Relaxed surfaces of AsClF8 (C2/c)

Miller indices refer to the conventional cell with roughly a = 8.0 Å, b = 7.6 Å, c = 9.9 Å, beta = 113.4°. A slab's termination, or an adsorbate's site, needn't be the most stable one. Unless it was free, the lattice is the bulk crystal's, which may come from another functional.

A (100) slab (6 As, 6 Cl and 48 F atoms), relaxed in r2SCAN+rVV10:
60
Lattice="7.701 0 0 0 9.7183 0 0 0 24.0674" pbc="T T F"
F 7.042 2.305 6.921
F 0.659 7.164 6.921
F 0.689 0.312 7.525
F 7.012 5.171 7.525
F 3.293 0.651 7.649
F 4.408 5.51 7.649
F 5.991 0.463 8.117
F 1.71 5.322 8.117
Cl 5.17 4.27 8.305
Cl 2.531 9.13 8.305
As 7.342 1.477 8.392
As 0.359 6.336 8.392
F 1.011 2.477 8.697
F 6.69 7.336 8.697
F 3.855 3.506 8.774
F 3.846 8.365 8.774
F 6.291 2.637 9.266
F 1.41 7.496 9.266
F 7.656 0.669 9.885
F 0.045 5.529 9.885
F 3.696 0.996 10.634
F 4.005 5.855 10.634
F 2.663 3.842 11.165
F 5.038 8.702 11.165
F 5.123 3.863 11.444
F 2.578 8.722 11.444
F 0.117 3.449 11.464
F 7.584 8.308 11.464
Cl 1.181 2.423 12.034
As 3.85 4.853 12.034
Cl 6.52 7.282 12.034
As 3.85 9.712 12.034
F 5.123 0.983 12.623
F 0.117 1.398 12.604
F 2.578 5.843 12.623
F 7.584 6.257 12.604
F 2.663 1.004 12.903
F 5.038 5.863 12.903
F 3.696 3.85 13.433
F 4.005 8.71 13.433
F 7.656 4.177 14.183
F 0.045 9.036 14.183
F 6.291 2.209 14.801
F 1.41 7.068 14.801
F 3.855 1.34 15.293
F 3.846 6.199 15.293
F 1.011 2.37 15.37
F 6.69 7.229 15.37
As 7.342 3.369 15.676
As 0.359 8.228 15.676
Cl 5.17 0.576 15.762
Cl 2.531 5.435 15.762
F 5.991 4.383 15.95
F 1.71 9.242 15.95
F 3.293 4.195 16.418
F 4.408 9.054 16.418
F 0.689 4.534 16.543
F 7.012 9.393 16.543
F 7.042 2.542 17.147
F 0.659 7.401 17.147

A (110) slab (4 As, 4 Cl and 32 F atoms), relaxed in r2SCAN+rVV10:
40
Lattice="5.5751 0 0 -2.748 9.298 0 0 0 25.1439" pbc="T T F"
F -0.335 5.253 6.876
F 3.972 3.505 7.793
Cl -0.223 4.231 8.111
F 1.754 5.188 8.426
F -0.035 0.798 8.556
F 1.989 2.125 8.769
F -1.89 6.596 9.047
F 1.419 7.427 9.439
F -0.12 2.931 9.804
As 0.875 1.415 9.865
As 2.301 6.037 9.911
F -0.903 9.229 9.935
F 3.179 4.635 10.374
F 0.914 5.46 10.761
F 5.313 0.766 10.99
F 1.747 2.073 11.196
F 2.846 6.874 11.386
Cl -0.735 7.852 11.682
F 0.638 8.59 11.964
F -0.621 3.725 12.3
F -0.582 6.785 12.844
F 3.734 1.919 13.18
Cl -0.468 2.657 13.462
F 1.526 3.636 13.758
F 2.625 8.437 13.948
F 1.807 0.446 14.154
F 3.458 5.049 14.383
F 1.194 5.875 14.77
F -0.3 1.281 15.208
As 2.071 4.473 15.232
F -1.083 7.579 15.34
As -2.078 9.095 15.279
F 2.954 3.083 15.705
F 0.687 3.914 16.097
F 2.383 8.385 16.375
F 1.58 0.414 16.588
F 2.618 5.322 16.718
Cl -0.98 6.279 17.033
F 0.4 7.005 17.351
F -0.868 5.257 18.268

A (010) slab (6 As, 6 Cl and 48 F atoms), relaxed in r2SCAN+rVV10:
60
Lattice="8.0637 0 0 3.9093 8.8973 0 0 0 29.0631" pbc="T T F"
F 10.028 6.015 6.989
F 3.9 7.331 6.989
Cl 2.932 6.673 8.102
F 7.933 1.025 9.266
F 2.086 3.424 9.266
F 9.634 5.835 9.505
F 4.293 7.511 9.505
F 3.643 4.846 10.468
F 10.284 8.5 10.468
As 8.035 0.002 10.633
As 1.984 4.447 10.633
F 1.66 0.317 10.762
F 8.358 4.131 10.762
F 6.065 5.919 10.83
F 7.863 7.427 10.83
F 7.65 1.338 11.725
F 2.369 3.111 11.725
Cl 6.964 6.673 11.901
F 9.909 5.534 11.958
F 4.019 7.812 11.958
Cl 0.977 2.224 13.247
F 3.938 1.14 13.255
F 6.08 3.309 13.255
F 5.591 5.737 13.358
F 8.337 7.609 13.358
F 8.112 1.502 14.307
F 1.906 2.946 14.307
F 7.673 4.771 14.342
F 6.255 8.575 14.342
As 4.032 0 14.532
As 5.987 4.449 14.532
F 5.718 0.323 14.722
F 4.3 4.126 14.722
F 10.067 5.951 14.756
F 3.861 7.395 14.756
F 3.636 1.288 15.705
F 6.382 3.16 15.705
F 5.893 5.588 15.808
Cl 2.932 6.673 15.816
F 8.035 7.758 15.808
F 7.955 1.086 17.105
F 2.064 3.363 17.105
Cl 5.009 2.224 17.162
F 9.604 5.787 17.338
F 4.324 7.559 17.338
F 4.11 1.47 18.233
F 5.908 2.978 18.233
F 3.615 4.766 18.301
F 10.313 8.58 18.301
As 9.989 4.45 18.43
As 3.938 8.896 18.43
F 1.689 0.397 18.595
F 8.33 4.051 18.595
F 7.68 1.386 19.558
F 2.339 3.063 19.558
F 9.888 5.473 19.797
F 4.04 7.873 19.797
Cl 0.977 2.224 20.961
F 8.073 1.566 22.074
F 1.945 2.883 22.074
